Relaxed surfaces of RuZnO4 (Cmmm)

Miller indices refer to the conventional cell with roughly a = 6.4 Å, b = 6.5 Å, c = 3.1 Å. A slab's termination, or an adsorbate's site, needn't be the most stable one. Unless it was free, the lattice is the bulk crystal's, which may come from another functional.

A (311) slab (28 O, 7 Ru and 7 Zn atoms), relaxed in r2SCAN:
42
Lattice="5.4822 0 0 2.0475 6.8487 0 0 0 27.3996" pbc="T T F"
O 0.3 0.415 7.096
O 1.666 4.934 8.181
Ru 7.463 6.668 8.612
O 2.644 2.102 8.864
Zn 1.123 3.262 8.906
O 5.293 1.9 9.129
O 5.895 6.786 9.571
O 3.232 6.474 9.858
Ru 3.724 1.932 10.242
Zn 4.802 5.31 10.47
O 6.392 4.183 10.609
O 3.58 3.788 10.742
O 2.046 1.938 11.456
O 4.648 1.469 11.709
Zn 0.945 0.404 12.009
Ru 1.994 3.791 12.049
O 4.655 6.087 12.271
O 1.831 5.731 12.505
O 5.884 3.826 13.168
O 3.103 3.531 13.423
Zn 4.715 2.321 13.7
Ru 5.739 5.745 13.7
O 0.845 1.11 13.977
O 3.547 0.816 14.232
O 4.165 5.759 14.894
O 6.823 5.403 15.128
Ru 1.954 0.85 15.351
Zn 3.004 4.238 15.39
O 4.782 3.172 15.691
O 1.902 2.703 15.943
O 0.368 0.854 16.658
O 3.039 0.459 16.79
Zn 6.676 6.18 16.93
Ru 5.707 2.709 17.157
O 2.764 5.016 17.542
O 5.583 4.704 17.829
O 4.138 2.741 18.271
Zn 2.825 1.379 18.494
O 1.305 2.539 18.536
Ru 4.015 4.822 18.788
O 4.33 6.556 19.218
O 3.649 4.227 20.304

A (010) slab (20 O, 5 Ru and 5 Zn atoms), relaxed in r2SCAN:
30
Lattice="3.0901 0 0 0 6.3621 0 0 0 29.7869" pbc="T T F"
O 1.545 0 7.168
Ru 0 0 8.312
O 0 1.864 8.283
O 0 4.499 8.283
Zn 1.545 3.181 8.526
O 1.545 0 9.57
O 1.545 3.181 10.477
Zn 1.545 0 11.616
O 0 1.379 11.652
Ru 0 3.181 11.702
O 0 4.983 11.652
O 1.545 3.181 12.925
O 1.545 0 13.649
Ru 0 0 14.893
O 0 1.793 14.893
Zn 1.545 3.181 14.893
O 0 4.569 14.893
O 1.545 0 16.138
O 1.545 3.181 16.862
O 0 1.379 18.135
Ru 0 3.181 18.085
O 0 4.983 18.135
Zn 1.545 0 18.171
O 1.545 3.181 19.31
O 1.545 0 20.217
Zn 1.545 3.181 21.261
Ru 0 0 21.474
O 0 1.864 21.504
O 0 4.499 21.504
O 1.545 0 22.619

A (110) slab (24 O, 6 Ru and 6 Zn atoms), relaxed in r2SCAN:
36
Lattice="5.4822 0 0 1.9987 5.1049 0 0 0 28.0039" pbc="T T F"
O 4.579 1.077 6.321
O 2.673 3.871 6.321
Ru 7.456 5.088 7.261
O 1.253 0.855 8.122
O 6.32 4.312 8.406
Zn 6.395 2.542 9.694
Zn 4.699 5.028 9.694
O 4.663 3.182 10.172
O 1.217 0.83 10.545
O 4.009 0.799 10.827
O 2.205 3.442 10.827
Ru 0.037 0.025 11.747
Ru 3.774 2.576 11.778
O 5.405 1.896 12.526
O 3.736 4.342 12.526
O 2.696 1.84 12.999
O 6.572 4.485 13.124
Zn 2.824 0.036 14.002
Zn 1.063 2.617 14.002
O 4.796 3.273 14.88
O 1.191 0.813 15.005
O 3.964 0.756 15.478
O 2.149 3.416 15.478
Ru 0.112 0.077 16.226
Ru 3.85 2.627 16.257
O 5.36 1.854 17.177
O 3.68 4.315 17.177
O 2.67 1.822 17.459
O 6.705 4.575 17.832
Zn 2.975 0.11 18.31
Zn 1.187 2.73 18.31
O 5.048 3.445 19.598
O 2.634 1.797 19.882
Ru 3.912 2.67 20.743
O 4.79 1.575 21.682
O 3.213 3.886 21.682

A (221) slab (48 O, 12 Ru and 12 Zn atoms), relaxed in r2SCAN:
72
Lattice="7.6617 0 0 -0.0699 9.0565 0 0 0 25.3777" pbc="T T F"
O 0.73 0.142 6.138
O 5.973 1.272 7.16
Ru 7.338 0.134 7.434
O 2.16 3.445 7.351
O 3.043 1.006 7.79
O 3.207 5.815 7.898
O 6.578 7.666 8.054
Zn 4.716 2.057 8.366
Zn 4.743 6.739 8.435
Ru 2.236 4.472 8.68
O 0.591 0.955 8.823
O 0.76 5.397 8.761
Ru 2.534 0.102 9.187
O 4.132 3.679 9.154
O 4.193 8.321 9.333
O 5.741 5.73 9.705
O 1.566 7.737 9.683
Zn 7.41 6.74 9.94
O 5.693 1.407 9.953
O 1.647 3.27 9.954
Zn 7.511 2.274 10.137
O 3.146 5.43 10.512
O 3.186 0.959 10.691
Ru 4.768 4.546 10.776
Ru 5.091 0.023 11.002
O 6.66 3.765 11.004
O 6.714 8.224 11.094
O 0.521 5.935 11.628
O 0.605 1.28 11.687
Zn 2.332 2.391 11.76
Zn 2.336 6.766 11.787
O 4.186 3.248 11.856
O 4.081 7.869 11.929
O 5.583 5.497 12.372
O 5.807 0.863 12.58
Ru 7.31 4.638 12.57
Ru 7.611 0.006 12.807
O 1.452 3.78 12.798
O 1.606 8.203 13.006
O 3.109 5.831 13.449
O 3.073 1.396 13.522
Zn 4.927 2.252 13.618
Zn 4.853 6.934 13.591
O 6.654 3.364 13.691
O 6.668 7.765 13.749
O 0.475 5.476 14.284
O 0.599 0.879 14.374
Ru 2.169 4.621 14.376
Ru 2.491 0.098 14.602
O 4.073 3.685 14.687
O 4.043 8.27 14.866
Zn 7.41 2.37 15.24
O 5.612 1.374 15.423
O 1.566 3.237 15.424
Zn 7.441 6.96 15.437
O 5.624 5.963 15.695
O 1.448 7.97 15.673
O 2.996 5.379 16.045
O 3.127 0.965 16.224
Ru 4.725 4.541 16.191
O 6.669 3.688 16.555
O 6.429 8.303 16.617
Ru 5.023 0.171 16.698
Zn 2.446 6.962 16.943
Zn 2.543 2.587 17.012
O 0.611 6.034 17.324
O 3.983 7.885 17.48
O 4.216 3.638 17.588
Ru 7.583 4.51 17.943
O 5.099 1.199 18.027
O 1.287 3.372 18.218
O 6.529 4.502 19.24

A (021) slab (40 O, 10 Ru and 10 Zn atoms), relaxed in r2SCAN:
60
Lattice="5.4822 0 0 -1.901 10.3631 0 0 0 25.5725" pbc="T T F"
O 1.7 6.132 6.806
O 3.738 3.956 7.731
O 4.726 1.368 7.781
Zn 2.822 2.256 7.875
O 1.303 3.666 7.99
Ru 2.351 5.224 8.022
O -0.82 9.06 8.012
O 2.017 9.248 8.269
Ru 3.509 10.25 8.469
O 3.756 6.438 8.585
O 1.72 1.03 8.723
Zn -0.303 3.682 9.034
Zn 0.751 8.565 9.484
O 1.949 5.391 9.838
O -0.006 0.064 10.285
Ru 3.638 6.506 10.436
O 0.625 2.685 10.531
O -0.87 4.932 10.51
Ru 1.765 1.289 10.641
O 2.438 7.821 10.595
O 3.325 2.301 10.786
O -0.334 7.612 10.762
O 0.71 10.064 10.785
Zn 0.748 4.47 11.64
Zn 2.484 9.578 11.777
O 3.739 6.526 12.448
O 1.849 1.43 12.578
O 2.475 3.99 12.685
O 0.883 6.201 12.719
Ru 3.484 2.482 12.786
Ru -0.208 7.663 12.786
O 4.492 0.974 12.888
O -1.299 9.126 12.853
O -0.364 3.534 12.994
O 1.327 8.801 13.124
Zn 2.582 5.749 13.796
Zn 0.737 0.493 13.933
O 3.642 2.663 14.787
O 4.356 5.263 14.788
O -0.082 7.715 14.81
Ru -0.28 3.675 14.932
O 0.86 2.279 15.042
O 2.628 7.506 14.977
O 2.354 0.031 15.063
Ru 1.428 8.821 15.136
O 1.491 4.9 15.287
O 3.117 9.936 15.735
Zn -1.167 6.762 16.088
Zn 1.788 1.282 16.539
O -0.236 3.934 16.849
O 1.31 8.889 16.987
Ru 1.558 5.077 17.104
O 3.05 6.079 17.304
O 0.182 1.298 17.583
O 0.404 6.267 17.56
Ru 2.715 10.103 17.55
Zn 4.145 2.707 17.698
O 3.229 1.008 17.842
O 2.241 3.596 17.792
O 3.366 9.195 18.767

A (132) slab (72 O, 18 Ru and 18 Zn atoms), relaxed in r2SCAN:
108
Lattice="5.4822 0 0 1.8033 18.7819 0 0 0 25.6836" pbc="T T F"
O 2.8 12.593 6.867
O 0.754 4.632 7.05
O 5.014 0.334 7.304
O 3.844 2.74 7.345
O 4.229 15.179 7.296
Zn 6.052 15.355 7.73
Ru 4.89 4.048 7.845
O 5.426 13.081 7.767
Ru 3.629 13.572 7.921
O 3.763 5.397 8.351
O 2.403 8.155 8.485
O 4.333 10.728 8.626
O 2.093 14.651 8.55
Zn 2.725 1.919 8.716
O 5.092 8.199 8.73
Zn 6.184 11.638 8.745
O 6.081 17.035 8.722
Ru 7.224 18.599 8.848
O 3.169 17.6 8.868
Ru 3.634 9.194 9.101
O 0.993 1.394 9.245
O 1.893 10.462 9.635
O 3.909 0.782 9.684
O 5.229 3.923 9.663
Zn 0.952 7.328 9.764
O 3.594 13.309 9.818
O 2.637 3.555 9.935
Zn 4.636 16.752 9.949
O 6.401 12.95 10.248
Ru 3.587 5.053 10.329
Ru 1.965 14.421 10.48
O 4.803 6.32 10.65
O 2.073 6.098 10.746
Zn 0.924 2.677 10.833
O 3.044 15.784 10.842
O 3.598 9.061 10.926
O 5.817 15.442 11.004
Zn 4.704 12.412 11.192
O 7.087 18.286 11.158
O 0.997 8.591 11.344
O 4.393 18.063 11.368
Ru 1.861 10.164 11.546
Ru 3.829 0.574 11.649
O 4.7 2.138 11.81
O 3.014 11.459 11.991
O 2.065 1.696 12.137
Zn 4.662 7.862 12.133
O 5.767 11.047 12.093
O 0.816 4.312 12.271
O 3.455 4.677 12.252
O 1.769 14.061 12.414
Zn 2.852 17.295 12.367
O 4.6 13.674 12.692
Ru 1.843 5.675 12.767
Ru 5.7 15.134 12.917
O 2.942 7.135 12.991
Zn 4.691 3.514 13.317
O 5.773 6.748 13.27
O 4.087 16.132 13.431
O 6.726 16.497 13.413
O 3.674 0.331 13.546
O 1.776 9.762 13.59
Zn 2.88 12.947 13.55
O 4.528 9.35 13.693
O 2.842 18.671 13.873
Ru 1.91 1.453 14.035
Ru 5.681 10.645 14.138
O 3.149 2.746 14.316
O 6.545 12.217 14.339
O 0.455 2.523 14.525
Zn 2.839 8.397 14.492
O 1.726 5.367 14.679
O 4.499 5.024 14.842
O 3.945 11.747 14.758
O 5.469 14.711 14.937
Zn 6.618 18.132 14.85
O 2.74 14.489 15.034
Ru 5.578 6.388 15.203
O 1.141 7.859 15.436
Ru 3.956 15.756 15.355
Zn 2.907 4.057 15.734
O 4.906 17.254 15.749
O 3.948 7.5 15.865
Zn 6.59 13.48 15.92
O 1.83 1.245 16
O 5.65 10.347 16.048
O 2.314 16.886 16.021
O 4.747 0.633 16.438
Ru 3.908 11.614 16.582
Ru 0.319 2.21 16.835
O 4.374 3.208 16.816
Zn 1.358 9.17 16.939
Zn 3.014 0.108 16.967
O 1.462 3.774 16.962
O 2.45 12.61 16.954
O 5.45 6.158 17.134
O 3.21 10.081 17.057
O 5.139 12.654 17.198
O 3.78 15.412 17.332
Ru 3.913 7.237 17.762
Ru 2.652 16.761 17.838
O 2.116 7.728 17.917
Zn 1.491 5.454 17.954
O 3.699 18.069 18.339
O 0.725 1.692 18.379
O 3.314 5.63 18.387
O 6.789 16.177 18.633
O 4.742 8.216 18.816

A (130) slab (24 O, 6 Ru and 6 Zn atoms), relaxed in r2SCAN with the first 15 atoms held:
36
Lattice="3.0901 0 0 0 10.0727 0 0 0 26.9435" pbc="T T F"
O 1.545 7.694 11.281
Zn 1.545 1.031 11.436
O 1.545 4.441 11.591
O 0 9.789 11.88
Ru 0 8.09 12.454
O 0 6.391 13.028
O 1.545 1.666 13.317
Zn 1.545 5.076 13.472
O 1.545 8.486 13.627
O 0 3.762 13.916
Ru 0 2.062 14.49
O 0 0.363 15.063
O 1.545 5.711 15.353
Zn 1.545 9.121 15.507
O 1.545 2.458 15.662
O 1.455 9.485 7.167
O 0.073 1.418 7.822
Ru 2.766 9.929 8.271
O 0.02 8.133 8.762
O 1.523 3.618 9.251
Zn 1.575 7.092 9.441
O 1.489 0.134 9.561
O 0.096 5.683 9.726
Ru 2.882 4.022 10.366
O 0.07 2.336 10.937
O 0 7.905 16.052
Ru 0 6.138 16.477
O 0 4.468 17.225
Zn 1.546 3.217 17.442
O 1.547 9.904 17.649
O 1.545 6.473 17.701
O 0.002 2.161 18.174
Ru 0.003 0.443 18.789
Zn 1.547 7.866 18.908
O 0.002 8.67 19.523
O 1.547 0.686 19.891

A (111) slab (40 O, 10 Ru and 10 Zn atoms), relaxed in r2SCAN:
60
Lattice="7.0729 0 0 -1.3501 7.0195 0 0 0 26.2017" pbc="T T F"
O 1.304 3.607 6.439
O 3.439 5.151 7.041
O 0.331 1.251 7.129
O 0.893 6.22 7.483
Ru 1.799 4.734 7.575
O 5.867 3.294 7.742
O 4.339 1.032 8.013
Zn 2.163 1.125 8.09
Ru 6.014 1.498 8.137
Zn 4.931 4.849 8.238
O 2.285 3.04 8.656
O 5.152 6.604 8.869
O 2.169 5.223 9.565
O 1.687 0.486 9.897
O 6.493 1.858 9.865
O 4.497 3.973 9.969
Ru 2.756 3.584 10.435
Zn 2.119 6.97 10.623
Ru 0.059 0.04 10.692
Zn 6.252 3.608 10.77
O 1.198 3.281 11.247
O 3.547 1.886 11.268
O -0.579 5.43 11.349
O 4.103 6.825 11.264
O 3.468 4.107 12.29
O 0.74 0.615 12.426
O 1.643 6.224 12.414
O 5.823 2.777 12.528
Ru 4.113 2.434 13.014
Zn 3.546 5.913 13.115
Zn 0.655 2.449 13.169
Ru 0.089 5.928 13.27
O 5.451 5.585 13.756
O 4.811 0.728 13.858
O 2.559 2.138 13.87
O 0.733 4.254 13.994
O 4.781 2.932 14.935
O 0.099 1.537 15.021
O 3.003 5.081 15.037
O 0.655 6.476 15.016
Zn 5.022 4.754 15.514
Ru 5.493 1.303 15.592
Zn 2.083 1.392 15.661
Ru 1.446 4.778 15.849
O -0.295 4.389 16.315
O 3.865 0.856 16.387
O 4.782 6.504 16.419
O 2.032 3.139 16.719
O 6.123 1.758 17.415
O 1.917 5.322 17.629
Zn 6.343 3.513 18.046
Ru 5.261 6.864 18.147
Zn 3.389 0.217 18.194
O 1.213 0.311 18.272
O 5.408 5.068 18.542
Ru 2.403 3.628 18.709
O 3.309 2.142 18.801
O 5.221 0.092 19.155
O 0.763 3.211 19.243
O 2.898 4.755 19.845

A (101) slab (32 O, 8 Ru and 8 Zn atoms), relaxed in r2SCAN:
48
Lattice="6.4457 0 0 0 7.0729 0 0 0 25.7157" pbc="T T F"
O 0 1.549 6.978
O 1.897 3.57 7.875
O 4.549 3.57 7.875
O 0 5.646 7.879
Ru 0 0.268 8.114
Zn 0 3.454 8.096
O 3.223 5.843 8.545
Ru 3.223 4.123 8.963
Zn 3.223 0.574 9.431
O 1.244 0.742 9.401
O 5.202 0.742 9.401
O 3.223 2.634 10.03
O 0 2.948 10.027
O 1.98 4.872 10.575
O 4.465 4.872 10.575
Zn 0 4.762 10.932
Ru 0 1.419 11.032
O 3.223 0.152 11.36
O 0 6.782 11.486
Ru 3.223 5.482 11.879
Zn 3.223 2.081 12.051
O 1.23 2.069 12.307
O 5.216 2.069 12.307
O 3.223 3.952 12.848
O 0 4.31 12.868
O 1.993 6.193 13.408
O 4.453 6.193 13.408
Zn 0 6.18 13.665
Ru 0 2.78 13.837
O 3.223 1.479 14.23
O 0 1.037 14.356
Ru 3.223 6.842 14.684
Zn 3.223 3.5 14.784
O 1.243 3.39 15.141
O 5.203 3.39 15.141
O 3.223 5.314 15.688
O 0 5.628 15.685
O 1.979 0.447 16.314
O 4.467 0.447 16.314
Zn 0 0.615 16.285
Ru 0 4.138 16.753
O 0 2.418 17.17
Ru 3.223 0.921 17.602
Zn 3.223 4.808 17.62
O 3.223 2.616 17.837
O 1.326 4.692 17.841
O 5.119 4.692 17.841
O 3.223 6.712 18.738

A (120) slab (64 O, 16 Ru and 16 Zn atoms), relaxed in r2SCAN with the first 36 atoms held:
96
Lattice="6.1803 0 0 0 14.2637 0 0 0 27.0242" pbc="T T F"
Zn 1.545 1.456 11.523
Zn 4.635 1.456 11.523
Ru 0 8.588 11.523
Ru 3.09 8.588 11.523
O 1.545 12.323 11.856
O 4.635 12.323 11.856
O 0 0.219 12.15
O 3.09 0.219 12.15
O 0 6.988 12.333
O 3.09 6.988 12.333
O 1.545 9.148 12.627
O 4.635 9.148 12.627
Zn 1.545 5.751 12.96
Zn 4.635 5.751 12.96
Ru 0 12.882 12.96
Ru 3.09 12.882 12.96
O 1.545 2.353 13.293
O 4.635 2.353 13.293
O 0 4.513 13.587
O 3.09 4.513 13.587
O 0 11.283 13.771
O 3.09 11.283 13.771
O 1.545 13.442 14.064
O 4.635 13.442 14.064
Ru 0 2.913 14.398
Ru 3.09 2.913 14.398
Zn 1.545 10.045 14.398
Zn 4.635 10.045 14.398
O 1.545 6.648 14.731
O 4.635 6.648 14.731
O 0 8.807 15.025
O 3.09 8.807 15.025
O 0 1.313 15.208
O 3.09 1.313 15.208
O 1.545 3.472 15.502
O 4.635 3.472 15.502
O 3.089 1.304 7.323
O 6.179 1.303 7.32
O 1.544 13.431 7.33
O 4.635 13.43 7.33
Zn 1.543 2.164 7.832
Zn 4.635 2.164 7.832
Ru 3.089 13.862 8.372
Ru 6.179 13.861 8.372
O 0 5.739 8.845
O 3.09 5.74 8.847
O 1.546 3.659 8.926
O 4.635 3.659 8.925
Zn 1.545 6.651 9.236
Zn 4.636 6.65 9.236
O 0 12.277 9.288
O 3.09 12.279 9.289
O 1.544 0.396 9.389
O 4.635 0.396 9.389
Ru 0 4.162 10.052
Ru 3.091 4.162 10.053
Zn 1.546 11.372 10.183
Zn 4.636 11.372 10.183
O 1.546 8.083 10.372
O 4.637 8.082 10.372
O 0.002 10.147 10.58
O 3.093 10.147 10.579
O 0 2.541 10.854
O 3.09 2.541 10.856
O 1.544 4.911 11.034
O 4.635 4.911 11.033
Zn 1.553 0.119 15.9
Zn 4.632 0.079 15.89
Ru 2.876 7.241 15.871
Ru 5.945 7.253 15.899
O 1.412 11.078 16.12
O 4.765 11.034 16.181
O 3.071 13.094 16.317
O 0.025 13.314 16.687
O 0.07 5.682 16.764
O 3.175 5.69 16.756
O 1.481 7.79 16.885
O 4.61 7.831 16.956
Zn 1.594 4.35 17.234
Zn 4.648 4.374 17.224
Ru 0.008 11.551 17.22
Ru 3.032 11.717 17.533
O 4.482 1.285 17.588
O 1.69 1.268 17.668
O 0.001 3.326 17.847
O 2.991 10.047 17.756
O 3.114 3.556 18.26
O 0.114 10.378 18.407
O 4.501 12.209 18.355
O 1.77 12.367 18.538
Ru 3.115 1.73 18.742
Ru 6.143 1.849 19.002
O 6.096 0.188 19.235
O 3.189 0.518 19.886
O 1.412 2.362 19.866
O 4.843 2.506 19.985
